Relaxed surfaces of Y2O24Bi20Se10Cu12K (P4mm)

Miller indices refer to the conventional cell with roughly a = 5.5 Å, c = 41.5 Å. A slab's termination, or an adsorbate's site, needn't be the most stable one. Unless it was free, the lattice is the bulk crystal's, which may come from another functional.

A (001) slab (20 Bi, 12 Cu, 1 K, 24 O, 10 Se and 2 Y atoms), relaxed in RPBE with the first 63 atoms held:
69
Lattice="5.5997 0 0 0 5.5997 0 0 0 55.3161" pbc="T T F"
Bi 2.8 0 6.53
Bi 0 2.8 6.53
O 1.398 1.398 7.556
O 4.202 1.398 7.556
O 1.398 4.202 7.556
O 4.202 4.202 7.556
Y 2.8 2.8 9.041
Y 0 0 9.065
O 1.41 1.41 10.354
O 4.19 1.41 10.354
O 1.41 4.19 10.354
O 4.19 4.19 10.354
Bi 2.8 0 11.516
Bi 0 2.8 11.516
Se 0 0 13.581
Bi 2.8 0 15.482
Bi 0 2.8 15.482
O 1.415 1.415 16.682
O 4.184 1.415 16.682
O 1.415 4.184 16.682
O 4.184 4.184 16.682
Bi 0 0 18.04
Bi 2.8 2.8 18.051
Se 2.8 0 19.751
Se 0 2.8 19.751
Bi 0 0 21.749
Bi 2.8 2.8 21.746
O 1.4 1.4 22.983
O 4.2 1.4 22.983
O 1.4 4.2 22.983
O 4.2 4.2 22.983
Bi 2.8 0 24.305
Bi 0 2.8 24.305
Se 0 0 26.098
Se 2.8 2.8 26.097
Bi 2.8 0 27.995
Bi 0 2.8 27.995
O 1.4 1.4 29.27
O 4.2 1.4 29.27
O 1.4 4.2 29.27
O 4.2 4.2 29.27
Bi 0 0 30.552
Bi 2.8 2.8 30.551
Se 2.8 0 32.432
Se 0 2.8 32.432
Bi 0 0 34.237
Bi 2.8 2.8 34.244
O 1.396 1.396 35.555
O 4.204 1.396 35.555
O 1.396 4.204 35.555
O 4.204 4.204 35.555
Bi 2.8 0 36.811
Bi 0 2.8 36.811
Se 2.8 2.8 38.622
Se 0 0 38.705
Cu 1.388 1.388 40.273
Cu 4.212 1.388 40.273
Cu 1.388 4.212 40.273
Cu 4.212 4.212 40.273
Cu 2.8 2.8 41.826
Cu 2.8 0 41.909
Cu 0 2.8 41.909
Cu 0 0 42.039
Cu 1.43 1.429 43.519
Cu 4.17 1.432 43.511
Cu 1.43 4.171 43.519
Cu 4.17 4.168 43.511
Se 2.807 2.8 45.173
K 5.547 0 46.151

A (001) slab with CO added as an adsorbate (20 Bi, 1 C, 12 Cu, 1 K, 25 O, 10 Se and 2 Y atoms), relaxed in RPBE with the first 63 atoms held:
71
Lattice="5.5997 0 0 0 5.5997 0 0 0 55.3161" pbc="T T F"
Bi 2.8 0 6.53
Bi 0 2.8 6.53
O 1.398 1.398 7.556
O 4.202 1.398 7.556
O 1.398 4.202 7.556
O 4.202 4.202 7.556
Y 2.8 2.8 9.041
Y 0 0 9.065
O 1.41 1.41 10.354
O 4.19 1.41 10.354
O 1.41 4.19 10.354
O 4.19 4.19 10.354
Bi 2.8 0 11.516
Bi 0 2.8 11.516
Se 0 0 13.581
Bi 2.8 0 15.482
Bi 0 2.8 15.482
O 1.415 1.415 16.682
O 4.184 1.415 16.682
O 1.415 4.184 16.682
O 4.184 4.184 16.682
Bi 0 0 18.04
Bi 2.8 2.8 18.051
Se 2.8 0 19.751
Se 0 2.8 19.751
Bi 0 0 21.749
Bi 2.8 2.8 21.746
O 1.4 1.4 22.983
O 4.2 1.4 22.983
O 1.4 4.2 22.983
O 4.2 4.2 22.983
Bi 2.8 0 24.305
Bi 0 2.8 24.305
Se 0 0 26.098
Se 2.8 2.8 26.097
Bi 2.8 0 27.995
Bi 0 2.8 27.995
O 1.4 1.4 29.27
O 4.2 1.4 29.27
O 1.4 4.2 29.27
O 4.2 4.2 29.27
Bi 0 0 30.552
Bi 2.8 2.8 30.551
Se 2.8 0 32.432
Se 0 2.8 32.432
Bi 0 0 34.237
Bi 2.8 2.8 34.244
O 1.396 1.396 35.555
O 4.204 1.396 35.555
O 1.396 4.204 35.555
O 4.204 4.204 35.555
Bi 2.8 0 36.811
Bi 0 2.8 36.811
Se 2.8 2.8 38.622
Se 0 0 38.705
Cu 1.388 1.388 40.273
Cu 4.212 1.388 40.273
Cu 1.388 4.212 40.273
Cu 4.212 4.212 40.273
Cu 2.8 2.8 41.826
Cu 2.8 0 41.909
Cu 0 2.8 41.909
Cu 0 0 42.039
Cu 1.424 1.424 43.515
Cu 4.175 1.423 43.518
Cu 1.423 4.175 43.518
Cu 4.176 4.176 43.526
Se 2.791 2.791 45.136
K 0.064 0.064 46.263
C 5.007 5.007 49.299
O 4.751 4.751 50.388
